Relaxed surfaces of TeInGaO6 (P321)

Miller indices refer to the conventional cell with roughly a = 8.6 Å, c = 4.7 Å. A slab's termination, or an adsorbate's site, needn't be the most stable one. Unless it was free, the lattice is the bulk crystal's, which may come from another functional.

A (11-20) slab (9 Ga, 9 In, 54 O and 9 Te atoms), relaxed in r2SCAN with the first 27 atoms held:
81
Lattice="4.7122 0 0 0 15.0078 0 0 0 26.3419" pbc="T T F"
In 0 2.753 11.502
In 0 12.255 11.502
O 1.275 4.434 11.589
O 3.437 10.573 11.589
O 3.626 0.832 11.741
O 3.365 5.803 11.682
O 1.347 9.205 11.682
O 1.086 14.176 11.741
In 0 7.504 11.939
O 1.086 1.586 13.047
O 3.626 13.422 13.047
Te 0 0 13.092
O 3.365 3.382 13.104
Te 2.32 5.003 13.092
Te 2.392 10.005 13.092
O 1.347 11.626 13.104
O 1.275 6.588 13.351
O 3.437 8.42 13.351
O 1.275 3.985 14.335
O 3.437 11.022 14.335
Ga 2.356 2.238 14.384
Ga 2.356 12.769 14.384
O 3.626 0.754 14.488
O 3.365 5.823 14.49
O 1.347 9.184 14.49
O 1.086 14.254 14.488
Ga 2.356 7.504 14.84
O 3.306 3.048 7.188
O 1.407 11.96 7.188
O 0.763 6.381 7.315
O 3.95 8.627 7.315
O 1.178 1.615 7.403
O 3.535 13.393 7.403
In 4.427 4.64 7.652
In 0.285 10.368 7.652
In 0 0 7.818
Te 0 7.504 8.646
Te 2.303 2.44 8.694
O 3.343 6.089 8.73
O 1.37 8.919 8.73
Te 2.409 12.567 8.694
O 1.309 4.067 8.83
O 3.403 10.941 8.83
O 3.381 0.919 9.064
O 1.331 14.089 9.064
O 3.443 3.521 9.907
O 1.269 11.487 9.907
Ga 2.289 5.275 10.086
O 0.957 6.661 10.123
O 3.755 8.347 10.123
Ga 2.424 9.733 10.086
O 1.335 1.672 10.197
O 3.377 13.336 10.197
Ga 2.356 0 10.557
In 4.663 4.761 15.764
In 0.049 10.247 15.764
O 3.352 3.13 15.956
O 1.36 11.878 15.956
O 1.389 1.649 16.052
O 1.086 6.662 16.1
O 3.626 8.346 16.1
O 3.323 13.359 16.052
In 0 0 16.246
O 3.61 5.959 17.32
O 1.102 9.048 17.32
O 1.108 4.053 17.359
O 3.604 10.955 17.359
Te 2.34 2.558 17.508
Te 0 7.504 17.506
Te 2.372 12.45 17.508
O 3.563 1.042 17.678
O 1.149 13.965 17.678
Ga 2.174 5.309 18.307
Ga 2.538 9.698 18.307
Ga 2.356 0 18.715
O 3.113 3.749 18.777
O 1.083 6.669 18.841
O 3.63 8.339 18.841
O 1.6 11.258 18.777
O 1.424 1.558 18.885
O 3.289 13.45 18.885

A (30-32) slab (18 Ga, 18 In, 108 O and 18 Te atoms), relaxed in r2SCAN:
162
Lattice="8.6647 0 0 0 20.6175 0 0 0 25.4818" pbc="T T F"
O 2.812 20.167 7.277
O 2.737 6.453 7.438
O 5.148 8.01 7.636
O 1.379 15.286 7.807
O 1.459 8.955 8.01
O 4.561 1.526 8.054
O 1.402 1.778 8.074
O 1.477 4.29 8.235
O 7.431 1.853 8.262
Te 4.343 6.589 8.412
O 4.189 11.715 8.369
O 4.178 15.706 8.45
In 3.217 3.079 8.482
O 4.646 4.686 8.519
In 2.763 10.369 8.53
In 2.468 16.891 8.452
Ga 1.356 20.554 8.498
Te 0.045 3.147 8.595
O 1.171 18.544 8.642
Te 4.157 20.39 8.573
O 7.501 4.562 8.676
Ga 1.592 7.34 8.727
O 1.234 11.922 8.691
O 7.117 11.609 8.802
Ga 1.59 13.808 8.753
O 4.277 18.507 8.819
O 7.103 18.157 9.029
Ga 5.452 11.972 9.641
O 5.829 6.59 9.701
O 2.794 0.121 9.822
O 0.059 7.009 9.84
O 3.134 6.964 9.85
O 5.686 13.935 9.844
O 5.597 20.372 9.817
O 8.641 20.401 9.785
In 6.995 8.423 9.925
O 0.054 13.706 9.883
Ga 6.205 4.754 10.04
Te 8.481 11.771 10.064
O 2.909 13.847 10.098
Te 8.568 18.472 10.123
O 5.479 9.798 10.192
Te 4.286 15.191 10.239
In 7.076 1.181 10.299
Ga 5.628 18.342 10.293
O 0.097 2.757 10.434
O 8.583 9.848 10.397
In 7.388 15.148 10.426
O 5.75 2.886 10.503
O 0.237 16.613 10.474
O 2.951 2.92 10.597
O 2.793 9.631 10.581
O 2.932 16.546 10.586
O 5.704 16.456 10.6
O 7.098 12.074 11.321
O 4.348 11.785 11.371
O 4.651 4.886 11.504
O 7.423 5.109 11.542
O 1.459 5.191 11.487
O 1.173 11.737 11.467
O 1.319 18.646 11.47
O 7.229 18.724 11.491
Te 4.315 9.91 11.703
Ga 1.364 3.252 11.791
Te 0.073 6.505 11.784
O 4.349 18.805 11.811
Te 4.386 3.038 11.88
In 3.251 6.435 11.925
Ga 1.246 9.788 11.909
In 2.724 20.271 11.876
O 1.431 7.798 12.05
O 7.312 7.771 11.987
Ga 1.699 16.732 12
O 4.581 8.031 12.141
In 2.723 13.086 12.125
O 4.302 14.713 12.119
O 4.397 1.135 12.216
O 1.333 1.196 12.196
O 7.228 0.869 12.412
O 1.376 14.822 12.442
O 7.219 14.769 12.478
O 5.708 10.026 13.04
O 2.887 10.08 13.004
O 2.896 3.362 13.07
O 5.666 3.035 13.285
O 0.065 3.095 13.266
O 0.248 16.817 13.341
O 8.634 10.135 13.363
In 7.056 11.762 13.357
O 5.764 17.051 13.432
Ga 6.031 8.116 13.482
O 2.979 17.077 13.495
Te 0.054 1.193 13.602
In 7.056 4.577 13.606
Ga 5.578 15.061 13.573
In 7.584 18.414 13.557
Ga 5.696 0.979 13.691
O 0.016 6.043 13.671
Te 4.405 18.343 13.697
Te 8.647 14.938 13.778
O 3.091 19.739 13.94
O 2.896 6.125 13.99
O 5.651 6.203 14.011
O 5.505 13.112 14.015
O 5.792 19.657 13.995
O 0.318 19.962 13.978
O 0.016 13.063 14.111
O 2.766 12.775 14.161
O 7.283 1.311 14.885
O 7.265 8.302 14.896
O 1.371 8.393 14.881
O 7.125 15.218 14.901
O 1.418 1.345 14.979
O 4.429 1.474 15.048
O 4.569 8.236 15.008
In 3.055 9.7 15.056
O 4.251 15.001 15.085
In 2.743 3.05 15.183
Ga 1.295 6.506 15.188
Te 8.618 9.658 15.243
O 1.146 15.05 15.29
Te 4.236 6.377 15.359
O 7.241 11.001 15.384
Te 4.148 13.078 15.418
Ga 1.873 20.094 15.442
O 1.354 10.913 15.638
O 4.387 11.142 15.599
In 2.662 16.425 15.557
O 4.391 17.839 15.642
O 7.466 17.885 15.632
O 7.127 4.11 15.66
O 4.309 4.447 15.696
O 1.265 4.476 15.664
Ga 1.119 12.876 15.841
O 1.497 18.258 15.781
O 2.771 6.692 16.453
O 8.609 6.342 16.662
Ga 5.922 11.04 16.728
O 2.785 13.24 16.68
O 5.504 6.305 16.84
O 5.566 12.927 16.791
Ga 5.925 17.508 16.754
O 3.169 20.287 16.806
Te 4.377 1.084 16.887
Te 8.489 4.458 16.909
In 7.55 1.152 16.999
Ga 5.688 4.294 16.984
In 6.8 7.957 17.03
O 8.51 9.143 17.032
In 7.096 14.479 16.952
O 0.314 20.162 16.963
O 8.521 13.134 17.113
Te 0.011 18.259 17.069
O 3.098 2.378 17.22
O 5.81 20.559 17.247
O 5.735 2.453 17.408
O 0.229 2.705 17.427
O 5.792 15.893 17.472
O 5.711 9.563 17.675
O 0.815 16.838 17.846
O 7.07 18.395 18.044
O 7.144 4.681 18.205

A (10-11) slab (9 Ga, 9 In, 54 O and 9 Te atoms), relaxed in r2SCAN with the first 33 atoms held:
81
Lattice="8.6647 0 0 4.3324 8.8608 0 0 0 26.3009" pbc="T T F"
O 8.62 4.247 10.967
O 11.587 8.242 11.15
O 2.923 4.288 11.25
O 5.73 4.305 11.239
Ga 6.08 6.265 11.2
O 5.73 8.225 11.161
O 8.62 8.283 11.432
In 2.743 0.989 11.731
O 1.243 2.315 12.404
Ga 9.957 4.369 12.39
O 4.344 2.237 12.537
O 7.162 1.935 12.642
Te 4.332 4.166 12.56
O 4.592 6.064 12.602
O 7.314 6.236 12.718
O 10.06 6.302 12.676
Te 8.665 7.518 13.195
In 11.844 7.518 13.195
O 2.83 4.241 13.747
O 10.06 8.734 13.714
O 7.314 8.8 13.672
O 0.259 0.111 13.788
Te 8.665 2.009 13.83
O 8.677 3.938 13.853
Ga 5.625 1.806 14
O 5.576 3.86 13.986
In 7.075 5.186 14.659
O 8.62 6.753 14.958
O 7.255 1.888 15.14
O 1.398 1.87 15.151
O 5.73 6.811 15.229
O 11.587 6.794 15.24
Ga 6.08 8.771 15.19
O 5.769 5.685 6.96
O 5.623 2.184 7.073
O 2.797 1.81 7.283
Ga 5.919 4.008 7.517
O 8.564 5.847 7.509
In 6.944 7.183 7.803
Te 4.336 1.691 8.38
O 8.656 8.613 8.396
O 5.58 8.689 8.368
Ga 1.485 1.88 8.638
O 11.513 8.198 8.632
O 4.446 3.662 8.681
O 10.074 3.835 8.657
O 7.338 3.704 8.752
Te 8.659 5.046 9.184
In 3.12 5.088 9.294
O 5.605 1.377 9.835
O 8.711 1.447 9.835
O 2.954 1.746 9.816
O 10.061 6.242 9.762
O 7.31 6.294 9.773
O 4.635 6.442 9.771
Te 4.299 8.347 9.784
Ga 9.983 8.216 9.851
In 7.073 2.662 10.636
O 4.415 1.904 15.497
In 2.829 3.416 15.685
Ga 10.019 6.872 16.428
O 7.185 4.338 16.544
O 9.967 4.693 16.503
O 4.41 4.736 16.568
Te 4.291 6.68 16.598
O 7.34 8.713 16.598
O 4.639 8.589 16.727
O 10.052 8.811 16.871
In 7.479 1.178 17.095
Te 4.258 1.181 17.308
O 3.046 2.541 17.62
O 11.497 6.742 17.745
Ga 5.739 4.233 17.822
Te 8.609 4.37 17.775
O 5.752 2.321 17.942
O 8.771 6.314 17.894
O 8.861 2.536 17.953
O 5.55 6.324 18.098
In 7.147 7.556 18.352
O 3.931 0.281 18.98
O 7.225 4.487 19.078

A (01-11) slab (9 Ga, 9 In, 54 O and 9 Te atoms), relaxed in r2SCAN with the first 32 atoms held:
81
Lattice="8.6647 0 0 -4.3324 8.8608 0 0 0 26.2091" pbc="T T F"
O 7.269 2.445 10.914
O -2.83 6.933 10.872
O 1.351 2.379 10.956
In 1.59 0.174 11.058
O 4.073 2.408 11.161
Ga 2.585 3.759 11.589
O 4.073 5.11 12.017
In 1.59 7.344 12.12
O 1.351 5.139 12.222
O 5.835 0.585 12.306
O -1.396 5.073 12.264
O 3.089 0.204 12.545
O -0.012 0.358 12.533
Ga 7.372 1.863 12.779
Te 4.332 1.622 12.889
O 2.935 2.873 13.337
O 5.742 2.855 13.348
O 0.045 3.092 13.508
Te 0 5.012 13.584
In 5.486 5.012 13.584
O 0.045 6.932 13.661
O -2.923 7.169 13.82
O 2.935 7.151 13.831
Te 4.332 8.402 14.28
Ga -1.292 8.161 14.389
O 4.32 0.805 14.636
O 7.421 0.959 14.624
O 1.503 0.579 14.863
O 1.351 4.885 14.946
O -1.396 4.951 14.905
In 1.59 2.68 15.048
O 4.073 4.914 15.151
O 3.768 0.068 7.172
Ga 2.966 1.579 8.01
O 4.084 2.948 8.018
O 1.478 6.897 8.031
O 1.371 2.706 8.143
O 7.281 2.529 8.289
In 1.661 4.863 8.336
O -1.259 6.503 8.515
O 4.125 6.679 8.557
Te -0.091 7.927 8.721
Ga 3.013 8.146 9.034
O 5.755 0.269 9.169
In 5.495 2.547 9.435
O 3.023 0.4 9.522
O 0.1 0.55 9.452
Te -0.047 2.491 9.556
O 0.078 4.417 9.682
O 5.772 4.668 9.848
O 2.929 4.657 9.926
Ga -1.264 5.706 10.298
Te 4.379 5.886 10.265
O 0.102 7.131 10.547
O 3.13 7.314 10.758
Ga 2.545 6.271 15.541
O 4.055 7.631 16.036
In 5.924 0.928 16.14
O -1.313 7.662 16.234
O 5.838 3.059 16.395
O 1.381 7.646 16.395
O 3.076 2.7 16.481
O 0.051 2.915 16.516
Ga -1.369 4.376 16.736
Te 4.323 4.141 16.912
O 2.918 5.411 17.321
O -0.051 5.566 17.348
O 5.7 5.382 17.375
In -3.081 7.559 17.398
Te -0.043 7.481 17.723
O 4.436 0.567 17.85
O 7.387 0.76 17.9
O 1.406 0.828 18.002
Ga 3.069 1.839 18.184
Te -0.064 2.101 18.196
O 4.129 3.351 18.64
O -1.108 3.523 18.737
In 1.415 5.006 18.741
O -1.571 7.452 18.823
O 1.493 2.98 19.096
O 1.137 6.999 19.15
